Relaxed point defects in InAl6Cu7O14 (R-3)

Each is one defect in a periodic cell, named by the atoms that it adds and removes. Nearby atoms may have rearranged, and its site needn't be the most stable one. Unless it was free, the lattice is the bulk crystal's, which may come from another functional.

O in place of one Cu atom (Al24Cu27In4O57, charge -2, atomic moments summing to 1 μB), loosely relaxed in r2SCAN:
112
Lattice="0 8.8992 5.6654 7.707 -4.4496 5.6654 7.707 4.4496 -5.6654" pbc="T T T"
Cu 8.866 3.101 -2.843
Cu 5.969 4.128 -2.812
Cu 8.326 6.143 -2.839
O 5.62 7.261 -1.139
O 6.472 1.401 -1.022
O 3.833 2.21 -0.953
O 11.575 2.236 -0.964
O 8.81 3.154 -1.003
O 5.984 4.04 -0.998
O 11.006 4.905 -1.018
O 8.499 6.082 -1.049
O 7.741 8.974 -0.993
Al 7.121 2.933 -0.078
Al 4.431 3.771 -0.051
Al 9.325 4.76 -0.094
Al 8.723 7.624 -0.052
In 0.006 0.018 0.011
Al 4.912 0.968 0
Al 12.62 0.978 -0.011
Al 2.231 1.958 -0.002
Al 9.939 1.957 -0.017
Al 12.141 3.783 -0.013
In 11.542 6.689 -0.002
Al 6.105 8.637 -0.036
Al 8.288 10.461 -0.012
O 11.003 0.672 0.94
O 13.226 2.537 0.917
O 2.761 3.51 0.943
O 10.494 3.515 0.928
O 7.801 4.383 0.914
O 7.157 7.435 0.9
O 9.366 9.221 0.95
O 6.633 10.222 0.943
O 5.852 -0.324 1.009
O 13.585 -0.322 0.998
O 3.274 0.662 0.953
O 0.602 1.792 0.981
O 8.317 1.755 0.969
O 5.498 2.524 0.962
O 4.911 5.266 0.984
O 12.794 5.273 0.99
O 9.725 6.32 1.017
O 4.459 8.446 0.979
O 8.944 11.954 0.982
Al 6.664 5.772 1.11
Cu 13.287 2.642 2.75
Cu 3.859 -2.192 2.827
Cu 8.878 -1.312 2.846
Cu 5.97 -0.295 2.84
Cu 10.977 0.545 2.778
Cu 3.293 0.58 2.803
Cu 8.306 1.66 2.828
Cu 5.565 2.539 2.813
Cu 2.703 3.59 2.808
Cu 10.414 3.59 2.785
Cu 12.697 5.379 2.845
O 6.562 5.501 2.808
Cu 2.207 6.355 2.827
Cu 4.386 8.35 2.828
Cu 9.479 9.261 2.797
Cu 6.538 10.284 2.795
Cu 3.872 11.12 2.832
Cu 7.953 4.238 2.903
Cu 4.672 5.33 2.904
Cu 9.892 6.347 2.855
Cu 12.133 8.316 2.862
O 10.92 0.437 4.613
O 10.326 3.674 4.642
O 9.571 9.269 4.645
O 6.491 -3.028 4.655
O 8.786 -1.272 4.692
O 6.074 -0.275 4.69
O 8.287 1.587 4.693
O 5.691 2.595 4.667
O 2.651 3.678 4.664
O 12.637 5.466 4.701
O 2.211 6.412 4.695
O 9.927 6.398 4.709
O 14.813 7.173 4.664
O 4.421 8.267 4.689
O 12.144 8.276 4.712
O 1.831 9.272 4.665
O 7.758 4.406 4.805
O 4.873 5.393 4.777
O 7.115 7.147 4.768
In 11.622 2.24 5.48
Al 7.147 -1.525 5.636
Al 9.345 0.298 5.65
Al 5.512 6.963 5.633
Al 2.817 7.955 5.649
In 7.707 8.89 5.612
Al 6.66 1.283 5.653
Al 8.792 3.194 5.715
Al 6.093 4.18 5.668
Al 3.28 5.149 5.7
Al 11.007 5.15 5.668
Al 8.261 6.02 5.651
Al 13.191 6.977 5.665
Al 10.515 7.951 5.659
O 7.72 0.017 6.593
O 9.782 1.884 6.631
O 7.146 2.844 6.644
O 9.395 4.77 6.645
O 3.855 6.711 6.625
O 11.579 6.702 6.621
O 4.462 3.975 6.693
O 6.618 5.693 6.657
O 8.978 7.513 6.681
Cu 7.717 0.047 8.472
Cu 7.125 2.795 8.487
Cu 9.468 4.806 8.484
Cu 6.56 5.759 8.485

O in place of one Al atom (Al23Cu28In4O57, charge -1), loosely relaxed in r2SCAN:
112
Lattice="0 8.8992 5.6654 7.707 -4.4496 5.6654 7.707 4.4496 -5.6654" pbc="T T T"
Cu 3.909 2.245 -2.8
Cu 11.518 2.238 -2.812
Cu 8.807 3.19 -2.818
Cu 5.998 4.139 -2.804
Cu 8.374 6.07 -2.757
O 6.489 1.419 -0.987
O 8.741 3.186 -0.952
O 10.884 4.924 -0.98
O 5.719 7.07 -0.986
O 3.918 2.231 -0.923
O 11.454 2.233 -0.948
O 6.068 4.183 -0.945
O 8.27 6.064 -0.911
O 7.712 8.946 -0.917
In 7.698 0.004 0.018
Al 4.928 0.967 0.024
Al 9.897 1.973 0.02
Al 7.132 2.928 0.019
Al 12.191 3.725 0.02
Al 4.442 3.793 0.025
Al 9.318 4.749 0.029
Al 6.663 5.748 0.022
In 11.574 6.646 0.004
Al 8.762 7.673 0.038
Al 6.1 8.656 0.025
Al 8.26 10.536 0.024
Al 12.53 0.97 0.06
Al 2.27 1.977 0.051
O 5.881 -0.369 1.011
O 13.559 -0.344 1.024
O 3.372 0.639 0.987
O 10.89 0.605 0.986
O 8.289 1.777 1.028
O 5.534 2.54 0.987
O 10.408 3.531 0.977
O 2.858 3.551 1.018
O 7.697 4.474 0.984
O 5.105 5.302 1.02
O 9.724 6.355 1.044
O 7.139 7.361 0.997
O 4.47 8.453 1.023
O 9.348 9.243 0.986
O 6.619 10.216 0.983
O 8.893 12.011 1
O 0.872 1.632 1.14
O 12.921 2.428 1.068
O 12.769 5.26 1.058
Cu 10.936 0.53 2.835
Cu 3.267 0.578 2.839
Cu 13.259 2.541 2.827
Cu 5.582 2.573 2.844
Cu 10.384 3.587 2.816
Cu 7.143 7.25 2.843
Cu 9.407 9.262 2.831
Cu 6.566 10.271 2.832
Cu 8.957 -1.295 2.918
Cu 5.872 -0.244 2.859
Cu 8.278 1.663 2.877
Cu 2.739 3.579 2.854
Cu 0.018 4.516 2.867
Cu 7.713 4.462 2.869
Cu 12.717 5.344 2.886
Cu 4.987 5.352 2.862
Cu 9.815 6.345 2.889
Cu 2.137 6.383 2.867
Cu 4.411 8.335 2.864
Cu 12.107 8.318 2.881
O 6.161 -3.216 4.559
O 5.87 -0.126 4.646
O 9.042 -1.249 4.714
O 11.007 0.488 4.674
O 8.29 1.583 4.717
O 5.686 2.622 4.688
O 2.623 3.647 4.701
O 10.339 3.654 4.658
O 4.904 5.397 4.71
O 12.646 5.411 4.734
O 2.202 6.4 4.723
O 9.879 6.369 4.745
O 7.099 7.123 4.687
O 14.807 7.21 4.685
O 4.442 8.248 4.707
O 12.041 8.196 4.732
O 1.925 9.226 4.687
O 9.501 9.259 4.668
O 7.71 4.462 4.753
In 7.655 -4.169 5.578
In 11.572 2.244 5.644
Al 9.293 0.237 5.727
Al 6.663 1.152 5.688
Al 8.751 3.162 5.688
Al 6.071 4.154 5.68
Al 3.267 5.137 5.682
Al 10.999 5.138 5.675
Al 8.263 5.982 5.742
Al 5.456 6.958 5.653
Al 13.19 7.004 5.684
Al 10.471 7.926 5.681
Al 2.781 7.964 5.72
O 7.131 2.903 6.649
O 9.397 4.712 6.644
O 6.549 5.735 6.611
O 3.84 6.683 6.637
O 7.784 0.175 6.729
O 9.778 1.913 6.685
O 4.439 3.996 6.697
O 11.546 6.669 6.658
O 8.921 7.509 6.698
Cu 7.104 2.758 8.497
Cu 9.527 4.668 8.51
Cu 6.312 5.719 8.455
O 8.141 5.906 8.63

O in place of one Al atom (Al23Cu28In4O57, charge -3, atomic moments summing to 1.9 μB), loosely relaxed in r2SCAN:
112
Lattice="0 8.8992 5.6654 7.707 -4.4496 5.6654 7.707 4.4496 -5.6654" pbc="T T T"
Cu 8.858 3.151 -2.853
Cu 3.849 2.225 -2.826
Cu 5.97 4.126 -2.828
Cu 8.429 6.031 -2.777
O 6.509 1.38 -1.056
O 3.931 2.203 -0.957
O 11.489 2.214 -1.002
O 8.772 3.152 -0.991
O 6.089 4.124 -0.97
O 10.898 4.883 -1.043
O 5.672 6.866 -0.978
O 8.295 6.024 -0.94
O 7.845 8.93 -0.942
Al 6.093 8.625 -0.317
Al 4.942 0.932 -0.035
Al 12.575 0.955 -0.042
Al 2.263 1.946 -0.011
Al 9.938 1.946 -0.014
Al 7.157 2.883 -0.04
Al 12.226 3.711 -0.015
Al 4.455 3.752 -0.011
Al 9.35 4.72 -0.016
Al 6.683 5.691 0.013
Al 8.789 7.645 0.027
Al 8.279 10.502 -0.003
In 3.87 6.654 0.056
O 3.379 0.603 0.914
O 10.913 0.601 0.945
O 5.561 2.483 0.936
O 10.438 3.511 0.942
O 7.732 4.43 0.94
O 7.158 7.328 0.913
O 4.502 8.458 0.922
O 6.622 10.174 0.886
O 5.901 -0.393 0.954
O 13.558 -0.372 0.998
O 8.31 1.75 0.971
O 12.939 2.384 1.001
O 2.86 3.513 0.96
O 5.129 5.212 1.024
O 12.748 5.302 0.964
O 9.771 6.331 0.984
O 9.398 9.218 0.968
O 8.92 11.979 0.962
O 0.895 1.62 1.12
Cu 6.555 10.187 2.744
Cu 8.909 -1.376 2.835
Cu 5.954 -0.317 2.817
Cu 3.285 0.52 2.773
Cu 11.006 0.575 2.807
Cu 8.306 1.652 2.824
Cu 13.188 2.363 2.804
Cu 5.651 2.529 2.789
Cu 10.389 3.542 2.794
Cu 2.714 3.577 2.796
Cu 7.743 4.419 2.816
Cu 0.183 4.497 2.806
Cu 12.553 5.553 2.81
Cu 2.117 6.353 2.837
Cu 9.913 6.357 2.828
Cu 7.113 7.268 2.758
Cu 12.126 8.26 2.833
Cu 4.496 8.354 2.781
Cu 9.456 9.249 2.803
Cu 5.031 5.283 2.852
O 13.771 4.141 3.082
O 6.274 -3.271 4.508
O 9.044 -1.316 4.626
O 5.899 -0.14 4.608
O 5.737 2.622 4.628
O 10.358 3.629 4.645
O 7.104 7.115 4.604
O 4.454 8.227 4.641
O 1.87 9.236 4.625
O 9.52 9.238 4.639
O 11.021 0.472 4.662
O 8.316 1.576 4.665
O 2.647 3.642 4.65
O 7.733 4.442 4.69
O 4.938 5.377 4.689
O 12.552 5.515 4.696
O 2.224 6.379 4.69
O 9.889 6.37 4.689
O 14.821 7.18 4.655
O 12.055 8.207 4.701
In 3.894 2.188 5.525
In 7.668 -4.233 5.637
Al 9.305 0.185 5.612
Al 8.769 3.152 5.648
Al 8.275 5.974 5.635
Al 5.483 6.94 5.613
Al 2.793 7.951 5.631
In 7.715 8.874 5.64
Al 6.687 1.139 5.652
Al 6.102 4.143 5.657
Al 3.296 5.123 5.657
Al 10.989 5.135 5.659
Al 13.186 6.986 5.662
Al 10.485 7.92 5.664
O 7.834 0.157 6.645
O 7.153 2.892 6.61
O 4.465 3.963 6.64
O 9.364 4.737 6.602
O 6.63 5.726 6.567
O 3.867 6.673 6.576
O 11.527 6.677 6.641
O 8.903 7.455 6.643
O 9.764 1.904 6.659
Cu 6.49 5.712 8.41
Cu 7.154 2.868 8.472
Cu 9.45 4.77 8.455
Cu 3.845 6.682 8.462

O in place of one Al atom (Al23Cu28In4O57, charge -5), loosely relaxed in r2SCAN:
112
Lattice="0 8.8992 5.6654 7.707 -4.4496 5.6654 7.707 4.4496 -5.6654" pbc="T T T"
Cu 8.851 3.156 -2.856
Cu 3.845 2.247 -2.809
Cu 5.956 4.194 -2.82
Cu 8.387 6.054 -2.78
O 6.506 1.375 -1.058
O 11.481 2.218 -1.012
O 8.773 3.148 -0.993
O 10.905 4.883 -1.047
O 5.682 6.809 -0.959
O 3.932 2.197 -0.947
O 6.09 4.103 -0.949
O 8.301 6.008 -0.94
O 7.877 8.922 -0.91
Al 6.056 8.648 -0.649
Al 4.941 0.928 -0.038
Al 12.574 0.958 -0.044
Al 2.263 1.949 -0.003
Al 9.941 1.948 -0.012
Al 7.156 2.879 -0.041
Al 12.235 3.712 -0.017
Al 4.457 3.751 -0.001
Al 9.355 4.721 -0.02
Al 6.694 5.683 0.038
Al 8.781 7.636 0.049
Al 8.268 10.49 0.01
In 3.889 6.663 0.06
O 5.898 -0.398 0.946
O 3.383 0.594 0.911
O 10.897 0.614 0.946
O 5.564 2.466 0.942
O 10.438 3.507 0.933
O 7.742 4.407 0.943
O 12.761 5.293 0.937
O 4.487 8.477 0.901
O 6.624 10.224 0.892
O 13.558 -0.364 0.992
O 8.307 1.746 0.963
O 12.942 2.381 0.972
O 2.87 3.497 0.965
O 5.129 5.192 1.04
O 9.775 6.314 0.983
O 7.207 7.25 0.954
O 9.413 9.219 0.989
O 8.93 11.979 0.96
O 0.898 1.602 1.114
Cu 6.547 10.207 2.737
Cu 8.905 -1.373 2.842
Cu 5.956 -0.332 2.805
Cu 3.282 0.526 2.771
Cu 11.07 0.625 2.816
Cu 8.32 1.661 2.814
Cu 13.181 2.323 2.788
Cu 5.645 2.525 2.793
Cu 10.436 3.545 2.793
Cu 2.668 3.601 2.808
Cu 7.759 4.415 2.818
Cu 0.206 4.481 2.791
Cu 12.497 5.607 2.784
Cu 2.083 6.291 2.834
Cu 9.966 6.344 2.839
Cu 7.139 7.233 2.773
Cu 12.106 8.222 2.84
Cu 4.506 8.361 2.759
Cu 9.48 9.237 2.815
Cu 5.015 5.276 2.858
O 13.723 4.175 3.192
O 6.278 -3.269 4.501
O 9.054 -1.316 4.628
O 5.908 -0.147 4.59
O 8.318 1.588 4.649
O 5.739 2.622 4.63
O 10.353 3.643 4.647
O 7.099 7.117 4.617
O 4.456 8.227 4.63
O 1.873 9.237 4.627
O 9.513 9.241 4.648
O 11.021 0.468 4.682
O 2.66 3.634 4.678
O 7.732 4.446 4.692
O 4.942 5.381 4.69
O 12.488 5.599 4.703
O 2.231 6.379 4.7
O 9.865 6.388 4.712
O 14.825 7.185 4.654
O 12.043 8.237 4.722
In 7.662 -4.242 5.636
Al 9.321 0.194 5.617
Al 6.695 1.127 5.648
In 3.893 2.188 5.556
Al 8.776 3.15 5.643
Al 8.271 5.977 5.641
Al 5.479 6.939 5.608
Al 2.793 7.945 5.623
In 7.711 8.878 5.634
Al 6.105 4.14 5.659
Al 3.294 5.12 5.658
Al 10.982 5.152 5.67
Al 13.18 6.997 5.68
Al 10.482 7.932 5.68
O 7.848 0.154 6.616
O 9.775 1.908 6.64
O 7.159 2.893 6.601
O 4.477 3.983 6.636
O 9.351 4.742 6.606
O 6.628 5.728 6.565
O 3.873 6.678 6.574
O 11.504 6.7 6.669
O 8.885 7.466 6.653
Cu 6.486 5.701 8.405
Cu 7.143 2.811 8.465
Cu 9.444 4.758 8.458
Cu 3.842 6.676 8.457

O in place of one Al atom (Al23Cu28In4O57, charge -2, atomic moments summing to 1 μB), loosely relaxed in r2SCAN:
112
Lattice="0 8.8992 5.6654 7.707 -4.4496 5.6654 7.707 4.4496 -5.6654" pbc="T T T"
Cu 3.912 2.247 -2.798
Cu 11.512 2.243 -2.811
Cu 8.8 3.205 -2.823
Cu 6.005 4.148 -2.808
Cu 8.358 6.075 -2.761
O 6.493 1.418 -0.984
O 8.739 3.189 -0.953
O 10.885 4.925 -0.975
O 5.72 7.073 -0.981
O 3.927 2.231 -0.917
O 11.444 2.237 -0.945
O 6.07 4.183 -0.943
O 8.268 6.067 -0.909
O 7.712 8.949 -0.913
In 7.697 0.001 0.022
Al 4.933 0.965 0.029
Al 9.894 1.976 0.022
Al 7.132 2.929 0.016
Al 12.19 3.727 0.019
Al 4.443 3.794 0.025
Al 9.316 4.753 0.025
Al 6.662 5.75 0.018
In 11.575 6.648 0.002
Al 8.762 7.676 0.036
Al 6.099 8.66 0.024
Al 8.26 10.543 0.021
Al 12.524 0.971 0.072
Al 2.273 1.974 0.056
O 5.888 -0.371 1.014
O 13.563 -0.34 1.019
O 3.383 0.64 0.993
O 10.881 0.606 0.985
O 8.287 1.778 1.024
O 5.539 2.542 0.988
O 2.865 3.549 1.023
O 10.402 3.535 0.975
O 7.697 4.476 0.981
O 5.109 5.304 1.019
O 9.723 6.359 1.041
O 7.141 7.363 0.997
O 4.474 8.455 1.019
O 9.347 9.247 0.986
O 6.619 10.22 0.981
O 8.892 12.015 0.995
O 0.872 1.62 1.133
O 12.908 2.434 1.072
O 12.767 5.266 1.057
Cu 10.939 0.539 2.838
Cu 3.267 0.579 2.844
Cu 5.59 2.566 2.845
Cu 13.254 2.552 2.83
Cu 10.394 3.581 2.814
Cu 7.144 7.247 2.841
Cu 9.404 9.268 2.832
Cu 6.568 10.275 2.833
Cu 8.929 -1.347 2.922
Cu 5.903 -0.261 2.866
Cu 8.278 1.664 2.876
Cu 2.731 3.576 2.857
Cu 0.022 4.495 2.869
Cu 7.713 4.464 2.867
Cu 12.719 5.346 2.887
Cu 4.991 5.351 2.861
Cu 9.823 6.346 2.886
Cu 2.138 6.384 2.867
Cu 4.422 8.33 2.864
Cu 12.09 8.309 2.882
O 6.126 -3.215 4.558
O 9.06 -1.253 4.717
O 5.872 -0.123 4.652
O 11.01 0.488 4.682
O 8.292 1.583 4.718
O 5.687 2.624 4.691
O 2.622 3.65 4.705
O 10.343 3.652 4.655
O 4.901 5.396 4.709
O 12.648 5.418 4.736
O 2.205 6.402 4.725
O 9.881 6.37 4.742
O 7.101 7.123 4.683
O 14.806 7.215 4.684
O 4.449 8.246 4.711
O 12.032 8.193 4.735
O 1.949 9.229 4.693
O 9.496 9.26 4.671
O 7.711 4.461 4.75
In 7.654 -4.145 5.534
In 11.575 2.244 5.643
Al 9.294 0.228 5.727
Al 6.668 1.151 5.693
Al 8.754 3.163 5.687
Al 6.072 4.155 5.68
Al 3.266 5.14 5.682
Al 11 5.138 5.671
Al 8.262 5.977 5.745
Al 5.459 6.958 5.65
Al 13.19 7.012 5.684
Al 10.468 7.923 5.685
Al 2.784 7.968 5.727
O 7.132 2.906 6.647
O 9.404 4.715 6.632
O 6.542 5.734 6.602
O 3.842 6.682 6.637
O 7.788 0.179 6.731
O 9.781 1.917 6.682
O 4.436 3.996 6.696
O 11.546 6.669 6.658
O 8.915 7.496 6.693
Cu 6.274 5.72 8.448
Cu 7.104 2.76 8.496
Cu 9.554 4.676 8.505
O 8.103 5.841 8.658

O in place of one Al atom (Al23Cu28In4O57, charge -4, atomic moments summing to 1 μB), loosely relaxed in r2SCAN:
112
Lattice="0 8.8992 5.6654 7.707 -4.4496 5.6654 7.707 4.4496 -5.6654" pbc="T T T"
Cu 8.854 3.149 -2.857
Cu 3.846 2.24 -2.817
Cu 5.972 4.155 -2.822
Cu 8.412 6.045 -2.774
O 6.507 1.374 -1.066
O 3.933 2.199 -0.953
O 11.491 2.217 -1.001
O 8.776 3.145 -0.994
O 6.094 4.11 -0.957
O 10.905 4.874 -1.047
O 5.705 6.827 -0.966
O 8.31 6.006 -0.935
O 7.85 8.905 -0.923
Al 6.045 8.661 -0.548
Al 4.941 0.927 -0.041
Al 12.583 0.966 -0.037
Al 2.266 1.948 -0.005
Al 9.941 1.948 -0.014
Al 7.159 2.876 -0.043
Al 4.459 3.75 -0.006
Al 12.234 3.714 -0.008
Al 9.358 4.715 -0.016
Al 6.701 5.682 0.04
In 3.888 6.657 0.048
Al 8.78 7.633 0.047
Al 8.267 10.486 -0.004
O 3.381 0.593 0.909
O 10.91 0.614 0.948
O 5.565 2.469 0.936
O 10.445 3.507 0.94
O 7.745 4.406 0.945
O 4.503 8.474 0.885
O 6.613 10.198 0.873
O 5.896 -0.396 0.95
O 13.559 -0.363 0.998
O 8.311 1.745 0.968
O 12.957 2.391 0.991
O 2.87 3.503 0.96
O 5.131 5.201 1.031
O 12.755 5.309 0.957
O 9.792 6.316 0.986
O 7.206 7.253 0.958
O 9.401 9.218 0.979
O 8.922 11.973 0.958
O 0.899 1.608 1.119
Cu 6.547 10.188 2.728
Cu 8.908 -1.373 2.84
Cu 5.952 -0.318 2.813
Cu 3.283 0.515 2.768
Cu 11.02 0.589 2.81
Cu 8.315 1.657 2.82
Cu 13.256 2.336 2.795
Cu 5.652 2.529 2.788
Cu 10.404 3.543 2.794
Cu 2.674 3.594 2.801
Cu 0.164 4.437 2.795
Cu 7.751 4.413 2.82
Cu 12.505 5.627 2.799
Cu 2.095 6.308 2.834
Cu 9.91 6.354 2.832
Cu 7.136 7.228 2.778
Cu 12.126 8.275 2.84
Cu 4.509 8.359 2.754
Cu 9.46 9.25 2.809
Cu 5.018 5.277 2.856
O 13.641 4.196 3.201
O 6.284 -3.266 4.507
O 9.053 -1.315 4.628
O 5.901 -0.135 4.602
O 5.746 2.625 4.626
O 10.358 3.64 4.643
O 7.099 7.114 4.62
O 14.821 7.183 4.65
O 4.456 8.224 4.626
O 1.872 9.236 4.626
O 9.518 9.243 4.644
O 11.027 0.47 4.666
O 8.321 1.581 4.657
O 2.651 3.637 4.669
O 7.735 4.445 4.694
O 4.94 5.375 4.693
O 12.49 5.605 4.696
O 2.224 6.374 4.695
O 9.869 6.386 4.697
O 12.049 8.238 4.712
In 3.897 2.188 5.513
In 7.668 -4.241 5.638
Al 9.314 0.189 5.622
Al 8.778 3.149 5.644
Al 8.27 5.977 5.642
Al 5.476 6.938 5.611
Al 2.792 7.943 5.622
In 7.711 8.879 5.638
Al 6.696 1.135 5.655
Al 6.105 4.141 5.66
Al 3.293 5.118 5.659
Al 10.977 5.152 5.666
Al 13.181 7.006 5.676
Al 10.482 7.933 5.671
O 7.837 0.148 6.629
O 9.778 1.906 6.645
O 7.16 2.891 6.605
O 4.471 3.967 6.642
O 9.359 4.743 6.604
O 6.627 5.726 6.57
O 3.868 6.673 6.576
O 8.893 7.464 6.649
O 11.51 6.699 6.658
Cu 6.492 5.709 8.41
Cu 7.156 2.837 8.465
Cu 9.446 4.759 8.456
Cu 3.846 6.682 8.463

O in place of one In atom (Al24Cu28In3O57, charge +1), loosely relaxed in r2SCAN:
112
Lattice="0 8.8992 5.6654 7.707 -4.4496 5.6654 7.707 4.4496 -5.6654" pbc="T T T"
O 7.705 4.445 -5.66
Cu 8.748 3.23 -2.89
Cu 5.935 4.084 -2.823
Cu 8.349 6.219 -2.76
O 6.473 1.403 -1.016
O 3.839 2.224 -0.952
O 11.628 2.191 -0.957
O 8.799 3.166 -1.006
O 6.058 4.152 -0.967
O 10.969 4.895 -1.01
O 5.694 7.019 -0.999
O 7.701 8.874 -0.951
O 8.287 6.03 -0.931
Al 8.205 10.533 -0.062
Al 12.731 0.901 0.023
Al 4.881 0.955 -0.001
Al 2.167 1.919 0.034
Al 9.978 1.929 -0.023
Al 7.148 2.898 -0.025
Al 12.167 3.739 -0.004
Al 4.42 3.763 0.003
Al 9.343 4.718 -0.012
Al 6.659 5.711 0.008
In 3.852 6.673 -0.001
Al 8.752 7.661 0.03
Al 6.08 8.623 0.004
O 10.499 3.49 0.944
O 7.719 4.435 0.946
O 8.777 12.075 0.926
O 5.858 -0.355 1.01
O 13.613 -0.404 1.043
O 11.026 0.638 0.955
O 3.261 0.651 0.956
O 8.338 1.771 0.98
O 5.514 2.511 0.952
O 13.248 2.488 0.968
O 2.803 3.544 0.963
O 12.794 5.248 0.994
O 5.089 5.262 1.012
O 9.732 6.321 1.016
O 7.13 7.319 0.982
O 4.452 8.436 1.016
O 9.329 9.253 0.955
O 6.614 10.179 0.956
O 0.695 1.92 1.138
Cu 3.272 0.537 2.805
Cu 11.004 0.566 2.802
Cu 8.318 1.667 2.83
Cu 13.319 2.538 2.819
Cu 5.578 2.559 2.802
Cu 10.415 3.547 2.802
Cu 2.696 3.575 2.812
Cu 7.706 4.447 2.832
Cu 12.713 5.324 2.849
Cu 2.093 6.36 2.844
Cu 7.095 7.23 2.834
Cu 9.435 9.276 2.803
Cu 6.555 10.217 2.804
Cu 11.556 11.124 2.831
Cu 8.856 -1.316 2.859
Cu 5.978 -0.377 2.86
Cu 4.998 5.35 2.861
Cu 9.837 6.34 2.861
Cu 4.408 8.331 2.86
Cu 12.141 8.356 2.857
O 14.718 6.978 4.525
O 10.96 0.461 4.646
O 5.681 2.577 4.646
O 1.799 9.302 4.62
O 6.633 -3.177 4.738
O 8.798 -1.281 4.707
O 6.083 -0.355 4.708
O 8.282 1.578 4.681
O 2.617 3.65 4.666
O 10.324 3.635 4.651
O 7.693 4.462 4.717
O 4.913 5.407 4.718
O 12.61 5.354 4.699
O 2.164 6.41 4.696
O 9.898 6.386 4.71
O 7.075 7.127 4.683
O 12.152 8.247 4.707
O 4.387 8.26 4.707
O 9.554 9.253 4.653
Al 6.661 1.237 5.633
Al 13.246 6.977 5.628
Al 2.682 7.998 5.638
Al 7.207 -1.637 5.725
Al 9.332 0.274 5.659
In 3.852 2.224 5.662
Al 8.753 3.186 5.656
Al 6.069 4.18 5.676
Al 10.993 5.135 5.66
Al 3.246 5.158 5.666
Al 8.264 5.999 5.688
Al 5.434 6.968 5.686
Al 10.531 7.942 5.663
In 7.706 8.899 5.664
O 7.711 0.024 6.614
O 7.124 2.867 6.594
O 9.355 4.746 6.63
O 3.783 6.707 6.619
O 11.574 6.674 6.615
O 9.718 1.878 6.663
O 4.443 4.002 6.672
O 6.613 5.732 6.669
O 8.94 7.495 6.678
Cu 7.06 2.675 8.422
Cu 7.705 -0.001 8.497
Cu 9.475 4.815 8.485
Cu 11.559 6.674 8.497
Cu 6.664 5.674 8.554

O in place of one In atom (Al24Cu28In3O57, charge -1), relaxed in r2SCAN:
112
Lattice="0 8.8992 5.6654 7.707 -4.4496 5.6654 7.707 4.4496 -5.6654" pbc="T T T"
Cu 8.912 3.057 -2.866
Cu 5.913 4.08 -2.867
O 7.72 4.458 -2.938
Cu 8.307 6.198 -2.868
O 6.478 1.407 -1.037
O 3.848 2.224 -0.977
O 11.559 2.22 -0.978
O 8.819 3.121 -0.988
O 6.006 4.142 -0.987
O 10.952 4.906 -1.036
O 8.297 6.079 -0.986
O 5.687 7.03 -1.037
O 7.709 8.899 -0.978
Al 4.879 0.947 -0.025
Al 12.746 0.922 -0.042
Al 2.131 1.848 -0.046
Al 9.968 1.929 -0.01
Al 7.131 2.897 -0.044
Al 4.393 3.751 -0.012
Al 12.152 3.75 -0.025
Al 9.334 4.725 -0.045
Al 6.653 5.722 -0.046
Al 8.755 7.666 -0.009
Al 6.086 8.645 -0.026
Al 8.24 10.572 -0.044
O 10.973 0.647 0.936
O 3.285 0.65 0.944
O 5.507 2.513 0.936
O 13.204 2.519 0.945
O 2.782 3.525 0.94
O 10.482 3.514 0.934
O 7.705 4.448 0.888
O 7.127 7.32 0.938
O 9.366 9.176 0.939
O 6.626 10.173 0.943
O 5.878 -0.353 0.985
O 13.461 -0.387 1.013
O 8.313 1.771 0.983
O 0.646 1.888 1.01
O 5.084 5.263 0.978
O 12.777 5.267 0.985
O 9.724 6.313 0.98
O 4.46 8.432 0.985
O 9.011 11.844 1.013
Cu 8.84 -1.338 2.825
Cu 5.994 -0.335 2.838
Cu 10.988 0.542 2.781
Cu 3.336 0.578 2.784
Cu 8.287 1.651 2.831
Cu 5.587 2.543 2.79
Cu 13.241 2.598 2.784
Cu 2.677 3.565 2.782
Cu 10.412 3.565 2.788
Cu 7.707 4.45 2.787
Cu 5.001 5.342 2.827
Cu 12.7 5.352 2.838
Cu 9.836 6.342 2.829
Cu 2.116 6.359 2.824
Cu 7.116 7.24 2.79
Cu 4.421 8.326 2.837
Cu 12.155 8.336 2.825
Cu 9.451 9.251 2.782
Cu 6.54 10.167 2.783
O 6.461 -3.014 4.61
O 10.95 0.461 4.63
O 5.689 2.583 4.639
O 2.63 3.635 4.63
O 10.33 3.636 4.638
O 7.097 7.13 4.64
O 14.791 7.099 4.609
O 1.866 9.256 4.609
O 9.538 9.252 4.628
O 8.789 -1.271 4.665
O 6.057 -0.287 4.689
O 8.278 1.581 4.681
O 7.706 4.45 4.677
O 4.935 5.388 4.678
O 12.631 5.387 4.689
O 2.207 6.37 4.665
O 9.903 6.379 4.68
O 4.43 8.246 4.687
O 12.121 8.248 4.664
Al 7.156 -1.668 5.622
Al 9.317 0.254 5.646
Al 6.655 1.249 5.647
In 3.855 2.229 5.645
In 11.555 2.223 5.641
Al 8.755 3.185 5.648
Al 6.086 4.175 5.648
Al 11.002 5.14 5.645
Al 3.267 5.152 5.644
Al 8.277 5.99 5.649
Al 5.457 6.958 5.645
Al 13.278 7.03 5.622
Al 10.535 7.941 5.646
Al 2.681 7.982 5.625
In 7.708 8.9 5.645
O 7.701 0.016 6.597
O 9.723 1.867 6.642
O 7.135 2.881 6.606
O 4.459 3.994 6.643
O 9.351 4.741 6.607
O 6.63 5.731 6.605
O 3.865 6.672 6.596
O 11.549 6.661 6.597
O 8.934 7.49 6.641
Cu 7.705 0.008 8.474
Cu 7.144 2.827 8.479
Cu 9.4 4.769 8.479
Cu 6.58 5.761 8.479
Cu 3.866 6.667 8.474
Cu 11.551 6.666 8.474
